Relaxed structures from a DFT study of interstitial O near the interface of amorphous Al2O3 on bixbyite In2O3(001)

They can include metastable forms and reference structures, such as a clean host or a free molecule. Learned potentials proposed many of the starting structures, and made any amorphous part.

A periodic cell (Al44In48O139, charge -1, net moment 1 μB), relaxed in r2SCAN:
231
Lattice="10.1571 0 0 0 10.1571 0 0 0 26.5713" pbc="T T T"
O 6.497 3.965 0.186
O 1.94 4.593 0.197
O 4.003 9.312 0.3
O 1.181 1.514 0.409
In 2.623 7.74 0.942
In 0.079 4.98 1.066
In 7.576 7.72 1.143
In 0.117 9.795 1.133
In 7.839 2.688 1.194
In 2.759 2.891 1.18
In 5.295 5.408 1.181
In 5.25 0.532 1.304
O 9.224 1.235 2.139
O 1.162 6.453 2.155
O 6.31 9.075 2.15
O 4.202 4.036 2.253
O 3.972 6.774 2.289
O 1.694 9.175 2.373
O 3.628 1.345 2.519
O 8.745 4.148 2.508
O 6.744 6.305 2.499
O 9.034 8.626 2.487
O 1.358 3.658 2.641
O 6.458 1.72 2.661
In 2.633 5.252 3.328
In 7.788 0.118 3.374
In 9.973 2.696 3.69
In 5.484 7.734 3.66
In 0.459 7.757 3.677
In 4.89 2.679 3.783
In 2.637 0.169 3.975
In 7.767 5.229 4.062
O 3.974 8.727 4.733
O 1.335 1.72 4.828
O 6.424 3.682 4.838
O 9.08 6.813 4.815
O 8.729 1.278 4.892
O 3.634 4.149 4.916
O 1.712 6.362 4.893
O 6.756 9.183 4.87
O 6.298 6.443 5.233
O 1.23 9.125 5.195
O 4.069 1.336 5.276
O 9.195 4.039 5.273
In 0.139 0.508 6.231
In 2.669 2.716 6.236
In 7.765 2.708 6.243
In 5.205 4.909 6.249
In 0.139 5.591 6.239
In 2.659 7.792 6.218
In 7.734 7.783 6.223
In 5.209 9.976 6.211
O 6.317 1.375 7.189
O 1.256 4.061 7.223
O 4.09 6.456 7.205
O 9.172 9.129 7.183
O 3.629 9.22 7.543
O 1.703 1.292 7.586
O 6.788 4.143 7.572
O 8.722 6.375 7.567
O 6.4 8.764 7.635
O 9.102 1.743 7.662
O 4.011 3.676 7.684
O 1.33 6.833 7.657
In 7.741 0.18 8.407
In 2.676 5.262 8.444
In 0.489 2.72 8.773
In 5.566 2.724 8.783
In 4.856 7.809 8.756
In 9.946 7.806 8.766
In 2.676 0.188 9.107
In 7.763 5.268 9.102
O 4.011 1.759 9.944
O 9.118 3.695 9.884
O 6.415 6.851 9.851
O 1.326 8.783 9.897
O 8.718 9.24 9.95
O 6.793 1.304 9.953
O 1.712 4.152 10.004
O 3.633 6.4 9.981
O 6.367 4.087 10.325
O 9.193 6.464 10.348
O 4.089 9.176 10.322
O 1.252 1.392 10.367
In 5.198 0.557 11.322
In 7.795 2.74 11.281
In 0.147 4.914 11.31
In 5.256 5.64 11.289
In 2.682 7.847 11.3
In 7.728 7.819 11.284
In 0.117 10.024 11.303
In 2.677 2.711 11.352
O 4.14 4.069 12.186
O 6.281 9.162 12.243
O 9.194 1.406 12.39
O 1.241 6.46 12.355
O 6.433 1.845 12.635
O 6.81 6.398 12.629
O 8.771 4.149 12.665
O 4.032 6.916 12.701
O 9.095 8.797 12.659
O 1.684 9.225 12.667
O 1.381 3.685 12.788
O 3.629 1.347 12.865
In 7.683 0.17 13.419
In 2.746 5.308 13.395
In 4.942 2.797 13.831
In 0.409 7.775 13.802
In 10.002 2.77 13.932
In 5.516 7.791 13.933
In 7.9 5.355 14.167
In 2.558 0.111 14.272
O 3.925 4.365 14.839
O 8.946 7.017 14.914
O 6.98 9.014 14.882
O 4.157 9.105 15.024
O 1.087 1.469 15.114
O 6.749 3.622 15.066
O 8.697 1.162 15.205
O 5.809 1.319 15.19
O 2.131 6.329 15.249
O 6.138 6.213 15.281
O 9.383 4.203 15.385
O 1.118 8.956 15.441
Al 7.275 2.053 15.775
Al 7.999 8.121 15.934
Al 4.777 0.232 16.071
Al 10.148 0.223 16.099
Al 6.008 4.765 16.222
O 3.359 1.243 16.335
Al 3.114 5.011 16.296
O 1.667 3.945 16.457
Al 1.738 7.392 16.651
Al 1.917 2.151 16.764
Al 0.11 4.829 16.759
O 9.136 9.099 16.918
O 4.655 4.119 17.163
O 0.209 6.556 17.254
O 7.051 7.667 17.343
O 7.473 4.909 17.361
O 0.611 1.139 17.547
O 7.354 2.124 17.541
O 5.663 10.014 17.516
O 3.067 6.282 17.585
O 1.456 8.61 17.978
Al 9.861 8.142 18.323
Al 8.035 3.538 18.403
O 9.807 4.008 18.378
Al 7.462 6.337 18.369
O 2.429 2.83 18.53
Al 5.883 8.463 18.463
Al 4.154 3.239 18.59
Al 6.56 0.892 18.693
O 4.205 8.249 18.935
O 5.944 6.508 19.213
Al 0.741 0.721 19.274
Al 3.825 6.436 19.288
Al 2.595 8.775 19.289
O 5.023 1.842 19.365
O 8.774 6.983 19.402
Al 1.102 3.597 19.476
O 6.851 9.448 19.558
O 9.749 9.523 19.621
O 6.922 3.944 19.692
O 4.21 4.588 19.715
O 2.437 0.3 19.761
O 7.732 1.476 20.016
O 2.194 7.25 20.06
O 0.28 2.185 20.197
O 1.83 4.716 20.638
Al 5.9 5.3 20.598
Al 3.96 1.012 20.745
Al 8.24 9.881 20.656
Al 6.517 2.588 20.891
O 4.399 6.375 21.177
Al 8.501 6.84 21.208
Al 1.551 6.325 21.395
O 3.107 2.408 21.53
Al 3.628 4.198 21.498
Al 9.326 2.295 21.628
O 5.592 1.215 21.695
O 7.259 5.737 21.67
O 3.752 9.482 21.71
O 5.454 3.932 21.774
O 7.868 8.421 21.775
O 9.999 6.178 21.898
O 9.17 0.562 22.039
O 7.798 2.995 22.073
Al 4.01 7.728 22.224
O 0.234 3.4 22.56
O 2.354 7.273 22.687
O 1.493 0.946 22.974
Al 1.912 2.804 22.962
Al 6.918 4.222 23.08
O 2.849 4.419 23.093
Al 2.945 10.148 23.125
Al 9.956 4.995 23.323
Al 6.946 8.314 23.335
Al 10.149 0.109 23.447
Al 5.771 1.19 23.435
O 5.244 7.749 23.5
O 0.149 8.599 23.942
O 4.151 0.892 24.042
O 6.907 10.026 23.982
O 8.43 4.711 24.088
O 6.123 5.384 24.145
O 6.186 2.722 24.161
O 0.876 5.851 24.437
O 7.985 7.399 24.395
Al 1.771 7.598 24.441
O 2.727 9.135 24.484
O 1.631 3.047 24.724
O 9.405 1.114 24.775
Al 4.866 6.338 24.894
Al 2.432 4.811 25.035
Al 7.518 5.824 25.217
O 3.153 6.676 25.256
Al 7.892 0.359 25.404
Al 9.484 7.78 25.382
Al 3.445 0.263 25.631
Al 0.294 2.352 25.597
Al 5.333 3.166 25.65
O 4.221 4.539 25.575
O 1.662 0.518 25.961
O 0.932 7.957 26.246
O 6.068 6.734 26.255
O 8.642 9.158 26.305
O 4.204 1.884 26.404
O 6.893 1.169 26.534
O 9.409 3.366 26.508
O 8.796 6.362 26.508

A periodic cell (Al44In48O139, charge +1, net moment 1 μB), relaxed in HSE06:
231
Lattice="10.1571 0 0 0 10.1571 0 0 0 26.5713" pbc="T T T"
O 6.996 1.132 0.008
O 9.565 3.137 0.053
O 6.486 4.041 0.087
O 1.912 4.425 0.154
O 3.894 9.444 0.322
In 2.751 7.684 0.876
In 0.361 9.562 0.864
In 0.115 4.933 1.043
In 7.779 2.784 1.109
In 7.607 7.747 1.128
In 5.283 0.553 1.234
In 2.732 2.812 1.217
In 5.335 5.431 1.219
O 9.339 1.079 1.687
O 1.192 6.426 2.105
O 4.234 4.027 2.222
O 6.306 9.081 2.151
O 4.021 6.768 2.329
O 0.236 1.401 2.39
O 9.084 8.756 2.448
O 1.775 9.076 2.352
O 3.672 1.348 2.535
O 8.765 4.093 2.523
O 6.795 6.335 2.499
O 6.542 1.721 2.619
O 1.43 3.721 2.698
In 2.692 5.286 3.336
In 7.746 0.085 3.4
In 0.493 7.77 3.621
In 5.502 7.752 3.676
In 4.92 2.692 3.77
In 10.089 2.94 3.915
In 2.654 0.169 3.955
In 7.776 5.263 4.062
O 3.997 8.742 4.742
O 8.775 1.337 4.758
O 6.451 3.696 4.816
O 9.103 6.852 4.785
O 1.389 1.764 4.897
O 3.682 4.163 4.914
O 1.726 6.397 4.875
O 6.759 9.189 4.891
O 6.319 6.456 5.228
O 1.253 9.159 5.158
O 4.107 1.347 5.26
O 9.162 4.135 5.357
In 0.166 0.525 6.216
In 7.745 2.711 6.236
In 2.674 7.817 6.214
In 7.751 7.798 6.235
In 5.204 9.986 6.233
In 2.728 2.724 6.271
In 5.222 4.928 6.257
In 0.167 5.671 6.266
O 6.334 1.383 7.175
O 1.282 4.096 7.2
O 4.094 6.471 7.195
O 9.184 9.158 7.159
O 3.632 9.233 7.543
O 1.717 1.31 7.601
O 9.12 1.759 7.592
O 6.796 4.156 7.559
O 8.731 6.41 7.567
O 6.404 8.78 7.629
O 4.037 3.697 7.688
O 1.34 6.876 7.65
In 7.756 0.196 8.403
In 2.685 5.281 8.447
In 0.499 2.74 8.761
In 5.58 2.738 8.799
In 4.861 7.822 8.766
In 9.95 7.831 8.783
In 2.674 0.198 9.125
In 7.771 5.278 9.104
O 6.418 6.854 9.836
O 6.803 1.323 9.926
O 4.019 1.763 9.935
O 9.119 3.695 9.862
O 1.33 8.795 9.897
O 8.727 9.248 9.926
O 1.709 4.161 9.98
O 3.637 6.421 9.964
O 6.376 4.101 10.308
O 9.197 6.464 10.328
O 4.085 9.186 10.313
O 1.249 1.403 10.355
In 5.197 0.565 11.325
In 7.796 2.748 11.285
In 0.147 4.915 11.311
In 5.255 5.642 11.29
In 7.727 7.823 11.283
In 2.684 7.855 11.312
In 0.122 10.037 11.312
In 2.679 2.719 11.351
O 4.133 4.077 12.171
O 6.294 9.174 12.214
O 9.179 1.407 12.378
O 1.244 6.463 12.352
O 6.421 1.846 12.612
O 8.769 4.154 12.643
O 6.807 6.396 12.605
O 9.097 8.803 12.629
O 4.032 6.908 12.684
O 1.681 9.229 12.656
O 3.621 1.348 12.843
O 1.368 3.689 12.76
In 7.673 0.165 13.423
In 2.743 5.306 13.402
In 4.93 2.776 13.836
In 0.393 7.78 13.793
In 10.002 2.763 13.926
In 5.516 7.774 13.928
In 7.886 5.335 14.161
In 2.553 0.102 14.278
O 3.898 4.33 14.828
O 8.932 7.003 14.871
O 6.982 8.98 14.856
O 4.165 9.101 14.975
O 1.06 1.443 15.089
O 6.731 3.599 15.062
O 8.678 1.142 15.191
O 5.807 1.295 15.173
O 6.135 6.18 15.255
O 2.134 6.295 15.257
O 9.363 4.181 15.358
O 1.107 8.933 15.424
Al 7.263 2.033 15.78
Al 7.987 8.085 15.924
Al 4.774 0.206 16.052
Al 10.136 0.188 16.088
Al 5.993 4.743 16.219
O 3.339 1.21 16.273
Al 3.09 4.968 16.299
O 1.638 3.905 16.445
Al 1.707 7.325 16.67
Al 1.906 2.115 16.752
Al 0.079 4.784 16.751
O 9.125 9.063 16.9
O 4.633 4.092 17.152
O 0.164 6.512 17.234
O 7.034 7.638 17.34
O 7.445 4.883 17.367
O 0.617 1.087 17.533
O 7.328 2.093 17.547
O 5.626 9.987 17.517
O 3.018 6.228 17.607
O 1.428 8.541 17.995
Al 9.828 8.111 18.32
Al 8.001 3.51 18.407
O 9.776 3.963 18.362
Al 7.447 6.314 18.375
O 2.416 2.791 18.514
Al 5.855 8.429 18.462
Al 4.139 3.212 18.588
Al 6.528 0.865 18.7
O 4.177 8.198 18.939
O 5.941 6.488 19.233
Al 0.724 0.68 19.265
Al 3.785 6.396 19.301
Al 2.568 8.727 19.301
O 5.001 1.818 19.386
O 8.76 6.947 19.414
Al 1.077 3.558 19.453
O 6.817 9.421 19.555
O 9.717 9.494 19.608
O 6.896 3.906 19.703
O 4.195 4.563 19.704
O 2.419 0.251 19.773
O 7.699 1.441 20.04
O 2.196 7.235 20.141
O 0.253 2.145 20.18
O 1.802 4.692 20.6
Al 5.885 5.263 20.595
Al 8.207 9.834 20.644
Al 3.918 0.981 20.763
Al 6.461 2.548 20.904
O 4.368 6.323 21.19
Al 8.49 6.795 21.222
O 3.07 2.397 21.511
Al 3.596 4.184 21.469
Al 1.561 6.266 21.459
Al 9.252 2.245 21.584
O 5.529 1.186 21.73
O 7.245 5.688 21.689
O 5.413 3.91 21.779
O 7.834 8.374 21.782
O 3.72 9.459 21.773
O 9.993 6.143 21.938
O 9.125 0.514 22.028
O 7.745 2.954 22.083
Al 3.989 7.701 22.201
O 0.163 3.358 22.526
O 2.365 7.261 22.77
O 1.453 0.898 22.915
Al 1.836 2.761 22.86
O 2.725 4.433 23.024
Al 6.895 4.213 23.061
Al 2.91 10.124 23.184
Al 9.925 4.939 23.334
Al 6.907 8.278 23.337
Al 10.133 0.022 23.387
Al 5.704 1.156 23.472
O 5.196 7.719 23.51
O 0.099 8.508 23.916
O 6.866 9.992 24.01
O 4.079 0.89 24.116
O 8.405 4.664 24.124
O 6.145 2.694 24.166
O 6.081 5.346 24.166
O 7.919 7.325 24.394
O 0.868 5.795 24.479
Al 1.756 7.615 24.48
O 1.627 2.96 24.641
O 2.48 9.288 24.623
O 9.474 0.977 24.793
Al 4.824 6.349 24.893
Al 2.345 4.677 24.969
Al 7.461 5.758 25.24
Al 9.426 7.676 25.318
Al 7.915 0.299 25.391
O 3.165 6.841 25.418
O 4.123 4.597 25.453
Al 0.433 2.15 25.62
Al 5.259 3.263 25.561
Al 3.221 0.426 25.724
O 0.884 7.904 26.244
O 6.03 6.73 26.281
O 8.623 9.058 26.27
O 4.232 1.98 26.43
O 1.582 1.043 26.517
O 8.775 6.288 26.52

A periodic cell (Al44In48O139), relaxed in HSE06:
231
Lattice="10.1571 0 0 0 10.1571 0 0 0 26.5713" pbc="T T T"
O 6.457 3.998 0.177
O 1.969 4.55 0.276
O 3.582 9.425 0.59
In 2.536 7.554 0.981
In 7.912 2.713 1.129
In 0.07 4.948 1.062
In 7.577 7.782 1.129
In 0.228 9.845 1.072
In 5.381 0.649 1.245
In 2.715 2.783 1.228
In 5.356 5.419 1.282
O 9.338 1.245 2.113
O 6.292 9.117 2.146
O 4.199 4.016 2.248
O 1.137 6.394 2.182
O 3.977 6.74 2.349
O 1.69 9.133 2.425
O 3.707 1.318 2.535
O 8.757 4.148 2.485
O 6.788 6.359 2.529
O 9.059 8.666 2.466
O 6.548 1.76 2.654
O 1.388 3.607 2.681
In 7.84 0.121 3.34
In 2.65 5.204 3.354
In 9.992 2.668 3.694
In 0.456 7.769 3.674
In 5.514 7.768 3.669
In 4.925 2.67 3.776
In 2.675 0.138 3.973
In 7.791 5.23 4.063
O 1.364 1.687 4.834
O 6.446 3.685 4.833
O 9.099 6.806 4.815
O 4.003 8.717 4.759
O 8.757 1.271 4.877
O 3.664 4.121 4.927
O 1.722 6.351 4.885
O 6.791 9.188 4.86
O 6.316 6.438 5.236
O 1.257 9.106 5.215
O 4.102 1.324 5.274
O 9.208 4.032 5.255
In 0.162 0.491 6.229
In 2.692 2.689 6.238
In 7.782 2.695 6.233
In 5.225 4.899 6.25
In 0.156 5.58 6.232
In 2.671 7.772 6.22
In 7.748 7.777 6.22
In 5.23 9.963 6.213
O 6.343 1.36 7.18
O 1.273 4.042 7.206
O 4.095 6.435 7.2
O 9.182 9.118 7.176
O 3.642 9.201 7.544
O 1.718 1.278 7.589
O 9.122 1.725 7.64
O 6.801 4.122 7.56
O 8.731 6.36 7.556
O 1.334 6.811 7.648
O 6.407 8.753 7.626
O 4.029 3.662 7.678
In 7.755 0.168 8.402
In 2.683 5.24 8.437
In 0.499 2.703 8.767
In 5.575 2.703 8.779
In 4.859 7.793 8.754
In 9.949 7.784 8.762
In 2.678 0.163 9.111
In 7.769 5.247 9.096
O 6.412 6.824 9.832
O 6.792 1.288 9.937
O 4.016 1.73 9.931
O 9.115 3.666 9.868
O 1.327 8.76 9.887
O 8.724 9.213 9.927
O 1.708 4.128 9.98
O 3.632 6.388 9.96
O 6.368 4.069 10.3
O 9.191 6.436 10.326
O 4.084 9.154 10.316
O 1.253 1.364 10.353
In 5.193 0.536 11.325
In 2.679 2.686 11.344
In 7.78 2.717 11.28
In 0.137 4.882 11.301
In 5.245 5.609 11.277
In 2.68 7.824 11.301
In 7.722 7.797 11.272
In 0.117 10.001 11.3
O 4.131 4.043 12.164
O 6.289 9.144 12.22
O 1.232 6.432 12.345
O 9.171 1.374 12.372
O 6.415 1.816 12.63
O 8.749 4.125 12.631
O 6.796 6.373 12.595
O 9.092 8.776 12.625
O 1.351 3.654 12.742
O 4.026 6.877 12.678
O 1.676 9.193 12.655
O 3.618 1.31 12.839
In 7.671 0.133 13.425
In 2.732 5.274 13.38
In 0.387 7.752 13.786
In 4.914 2.735 13.855
In 9.988 2.732 13.91
In 5.516 7.749 13.922
In 7.867 5.314 14.142
In 2.56 0.062 14.277
O 3.811 4.245 14.805
O 8.912 6.987 14.851
O 6.982 8.957 14.87
O 4.166 9.053 14.975
O 1.052 1.406 15.068
O 6.71 3.575 15.08
O 8.67 1.127 15.194
O 5.793 1.249 15.203
O 6.112 6.147 15.241
O 2.138 6.28 15.246
O 9.334 4.162 15.321
O 1.099 8.899 15.429
Al 7.246 2.005 15.782
Al 7.997 8.069 15.941
Al 4.775 0.136 16.081
Al 10.136 0.172 16.084
O 3.332 1.155 16.244
Al 6.024 4.744 16.249
Al 3.046 4.926 16.278
O 1.591 3.863 16.407
Al 1.912 2.085 16.715
Al 0.044 4.768 16.71
Al 1.659 7.289 16.665
O 9.135 9.06 16.912
O 4.625 4.102 17.114
O 0.097 6.498 17.185
O 7.457 4.879 17.389
O 7.064 7.605 17.355
O 0.634 1.071 17.522
O 7.295 2.064 17.549
O 2.838 6.115 17.636
O 5.569 9.896 17.578
O 1.455 8.491 18.021
O 9.757 3.934 18.307
Al 7.992 3.474 18.407
Al 7.59 6.323 18.399
Al 9.855 8.143 18.354
O 2.448 2.778 18.456
Al 4.165 3.208 18.553
Al 5.851 8.298 18.572
Al 6.501 0.818 18.71
O 4.138 7.993 18.968
Al 0.757 0.708 19.263
Al 1.094 3.591 19.342
Al 2.596 8.713 19.345
O 5.002 1.817 19.365
Al 3.353 6.221 19.391
O 6.21 6.599 19.397
O 8.899 6.96 19.446
O 6.813 9.414 19.591
O 9.735 9.544 19.599
O 6.932 3.916 19.716
O 4.286 4.57 19.65
O 2.455 0.264 19.757
O 7.712 1.453 20.029
O 0.3 2.197 20.158
O 1.879 4.882 20.244
O 2.113 7.328 20.304
Al 5.941 5.322 20.591
Al 8.231 9.843 20.648
Al 3.933 1.026 20.765
Al 6.496 2.579 20.909
O 4.285 6.268 21.208
Al 8.565 6.793 21.252
Al 3.691 4.25 21.408
O 3.097 2.487 21.494
Al 9.269 2.275 21.557
Al 1.668 6.167 21.637
O 5.54 1.238 21.717
O 7.307 5.686 21.73
O 5.45 3.954 21.782
O 7.895 8.383 21.796
O 3.74 9.508 21.772
O 9.168 0.545 22.007
O 10.055 6.125 21.995
O 7.764 2.961 22.099
Al 3.987 7.727 22.189
O 0.154 3.396 22.499
O 2.499 4.68 22.683
Al 1.835 2.866 22.81
O 1.481 0.983 22.931
O 2.403 7.357 22.865
Al 6.944 4.255 23.078
Al 2.928 0.022 23.188
Al 6.933 8.325 23.338
Al 0.003 0.091 23.389
Al 9.97 4.963 23.395
Al 5.72 1.222 23.463
O 5.224 7.74 23.476
O 0.126 8.594 23.959
O 6.892 10.055 23.978
O 4.066 1.029 24.055
O 6.175 2.75 24.167
O 8.439 4.705 24.159
O 6.129 5.401 24.179
O 7.945 7.418 24.437
Al 1.769 7.726 24.54
O 1.662 3.166 24.595
O 0.871 5.876 24.552
O 2.536 9.368 24.654
O 9.506 1.066 24.772
Al 4.84 6.376 24.904
Al 2.331 4.87 25.145
Al 7.5 5.837 25.244
O 4.113 4.597 25.307
Al 7.937 0.376 25.366
Al 9.447 7.801 25.393
O 3.137 6.821 25.465
Al 0.494 2.248 25.569
Al 5.282 3.291 25.578
Al 3.331 0.472 25.713
O 4.739 9.484 26.215
O 6.038 6.707 26.306
O 0.868 8.068 26.317
O 8.62 9.173 26.313
O 4.238 2.01 26.447
O 1.618 1.188 26.531
O 7.024 1.232 26.526
O 8.79 6.363 26.537
O 9.616 3.227 26.554

A periodic cell (Al44In48O139, net moment 2 μB), relaxed in HSE06:
231
Lattice="10.1571 0 0 0 10.1571 0 0 0 26.5713" pbc="T T T"
O 8.778 6.325 0.006
O 6.707 4.104 0.089
O 2.159 4.611 0.23
O 3.875 9.358 0.286
In 0.2 4.914 1.006
In 2.627 7.732 0.988
In 7.98 2.687 1.15
In 2.748 2.764 1.133
In 0.218 9.806 1.063
In 5.302 5.39 1.181
In 7.609 7.726 1.203
In 5.238 0.494 1.264
O 9.326 1.215 2.098
O 6.298 9.075 2.147
O 4.252 3.969 2.197
O 1.188 6.394 2.157
O 3.988 6.742 2.317
O 1.711 9.142 2.432
O 3.662 1.302 2.536
O 8.818 4.131 2.483
O 6.753 6.289 2.512
O 9.074 8.651 2.496
O 6.516 1.701 2.575
O 1.416 3.587 2.597
In 7.832 0.116 3.34
In 2.667 5.2 3.297
In 4.938 2.649 3.744
In 10.021 2.676 3.678
In 0.487 7.738 3.665
In 5.512 7.72 3.672
In 2.669 0.142 3.996
In 7.808 5.207 4.04
O 1.369 1.704 4.834
O 6.461 3.66 4.812
O 9.11 6.794 4.805
O 4.014 8.707 4.752
O 8.768 1.274 4.859
O 3.677 4.118 4.884
O 1.745 6.338 4.873
O 6.795 9.173 4.851
O 6.336 6.422 5.23
O 1.264 9.106 5.215
O 4.114 1.323 5.266
O 9.228 4.028 5.253
In 0.169 0.498 6.228
In 2.708 2.702 6.229
In 7.796 2.696 6.228
In 5.235 4.89 6.231
In 0.17 5.582 6.228
In 2.685 7.768 6.216
In 7.765 7.774 6.213
In 5.243 9.96 6.208
O 6.356 1.362 7.175
O 1.292 4.052 7.208
O 4.114 6.436 7.196
O 9.191 9.125 7.174
O 3.655 9.206 7.541
O 1.732 1.29 7.583
O 9.136 1.734 7.638
O 6.816 4.13 7.553
O 8.748 6.368 7.556
O 1.347 6.82 7.645
O 6.422 8.754 7.62
O 4.045 3.668 7.662
In 7.765 0.176 8.404
In 2.702 5.254 8.439
In 0.512 2.719 8.768
In 5.594 2.719 8.776
In 4.873 7.806 8.755
In 9.965 7.799 8.764
In 2.695 0.183 9.108
In 7.779 5.266 9.096
O 6.429 6.849 9.842
O 6.811 1.312 9.933
O 4.03 1.76 9.934
O 9.133 3.69 9.874
O 1.342 8.781 9.888
O 8.741 9.231 9.93
O 1.722 4.151 9.984
O 3.647 6.411 9.965
O 6.38 4.094 10.302
O 9.205 6.456 10.329
O 4.1 9.181 10.314
O 1.27 1.387 10.353
In 5.208 0.567 11.326
In 7.801 2.748 11.285
In 0.155 4.913 11.312
In 5.266 5.643 11.29
In 7.742 7.821 11.286
In 2.695 7.856 11.308
In 0.133 10.026 11.306
In 2.69 2.717 11.351
O 4.14 4.085 12.176
O 6.307 9.179 12.221
O 9.193 1.409 12.376
O 1.248 6.469 12.356
O 6.428 1.854 12.62
O 6.812 6.404 12.613
O 9.113 8.802 12.637
O 8.771 4.16 12.654
O 4.042 6.918 12.689
O 1.695 9.233 12.663
O 3.626 1.361 12.849
O 1.372 3.692 12.759
In 7.692 0.175 13.424
In 2.742 5.32 13.403
In 4.932 2.798 13.842
In 0.417 7.791 13.817
In 10.001 2.782 13.937
In 5.521 7.798 13.937
In 7.894 5.359 14.171
In 2.552 0.126 14.288
O 3.874 4.341 14.83
O 8.939 7.028 14.882
O 6.993 9.004 14.861
O 4.173 9.136 14.982
O 1.066 1.476 15.105
O 6.727 3.638 15.066
O 8.68 1.183 15.193
O 5.801 1.328 15.185
O 6.139 6.212 15.273
O 2.131 6.346 15.261
O 9.367 4.208 15.372
O 1.115 8.974 15.441
Al 7.26 2.07 15.78
Al 8 8.117 15.937
Al 4.77 0.24 16.072
Al 10.148 0.235 16.11
O 3.337 1.245 16.297
Al 6.02 4.78 16.25
Al 3.088 5.008 16.301
O 1.635 3.946 16.45
Al 1.706 7.359 16.704
Al 1.91 2.163 16.779
Al 0.072 4.815 16.776
O 9.134 9.109 16.901
O 4.637 4.149 17.161
O 0.158 6.547 17.25
O 7.471 4.916 17.385
O 7.064 7.678 17.363
O 7.306 2.151 17.539
O 5.637 10.012 17.524
O 0.616 1.146 17.561
O 3.012 6.263 17.61
O 1.428 8.582 18.03
Al 9.822 8.189 18.347
O 9.786 3.997 18.396
Al 7.477 6.348 18.396
O 2.41 2.871 18.535
Al 8.009 3.524 18.45
Al 5.869 8.462 18.499
Al 4.135 3.28 18.606
Al 6.502 0.92 18.704
O 4.171 8.241 18.937
Al 0.727 0.755 19.31
Al 3.765 6.451 19.312
O 5.973 6.563 19.252
O 4.985 1.877 19.363
O 8.777 7.002 19.445
Al 2.571 8.796 19.352
Al 1.087 3.617 19.508
O 6.808 9.488 19.588
O 9.686 9.592 19.59
O 6.91 4.013 19.723
O 4.193 4.631 19.724
O 2.441 0.34 19.763
O 7.685 1.54 19.982
O 2.209 7.257 20.125
O 0.276 2.217 20.263
Al 5.893 5.355 20.624
O 1.805 4.747 20.672
Al 8.212 9.949 20.656
Al 3.953 1.055 20.779
Al 6.527 2.636 20.916
O 4.395 6.395 21.198
Al 8.485 6.87 21.25
Al 3.619 4.246 21.506
Al 1.524 6.347 21.454
O 3.088 2.464 21.55
O 5.576 1.276 21.701
Al 9.352 2.349 21.737
O 3.829 9.518 21.736
O 5.442 3.981 21.793
O 7.206 5.811 21.766
O 7.883 8.46 21.811
O 9.97 6.204 21.977
O 9.088 0.623 22.056
O 7.81 3.086 22.074
O 1.243 9.329 22.064
Al 3.992 7.773 22.188
O 0.225 3.484 22.66
O 2.374 7.256 22.766
Al 1.928 2.886 23.005
Al 6.838 4.242 23.102
O 2.867 4.492 23.116
Al 2.708 10.074 23.053
O 1.425 1.161 23.192
Al 0.046 10.094 23.288
Al 5.631 1.149 23.441
Al 9.88 5.037 23.413
Al 6.97 8.343 23.356
O 5.235 7.816 23.496
O 4.007 0.835 24.042
O 6.844 10.035 24.009
O 6.158 2.688 24.112
O 0.008 8.475 24.059
O 8.318 4.74 24.153
O 5.905 5.325 24.297
O 0.859 5.843 24.537
O 7.827 7.346 24.507
Al 1.684 7.6 24.481
O 2.481 9.215 24.57
O 9.477 0.976 24.772
O 1.728 3.124 24.781
Al 4.912 6.68 24.876
Al 2.466 4.829 25
O 3.185 6.668 25.285
Al 7.903 0.389 25.36
Al 7.411 5.714 25.387
Al 0.497 2.129 25.521
Al 9.36 7.765 25.465
Al 3.213 0.337 25.65
O 4.327 4.371 25.623
Al 5.576 2.979 25.734
O 6.004 6.793 26.337
O 6.88 1.369 26.404
O 4.279 1.869 26.442
O 0.862 8.028 26.379
O 8.532 9.177 26.366
O 1.618 1.062 26.514
O 9.694 3.166 26.558
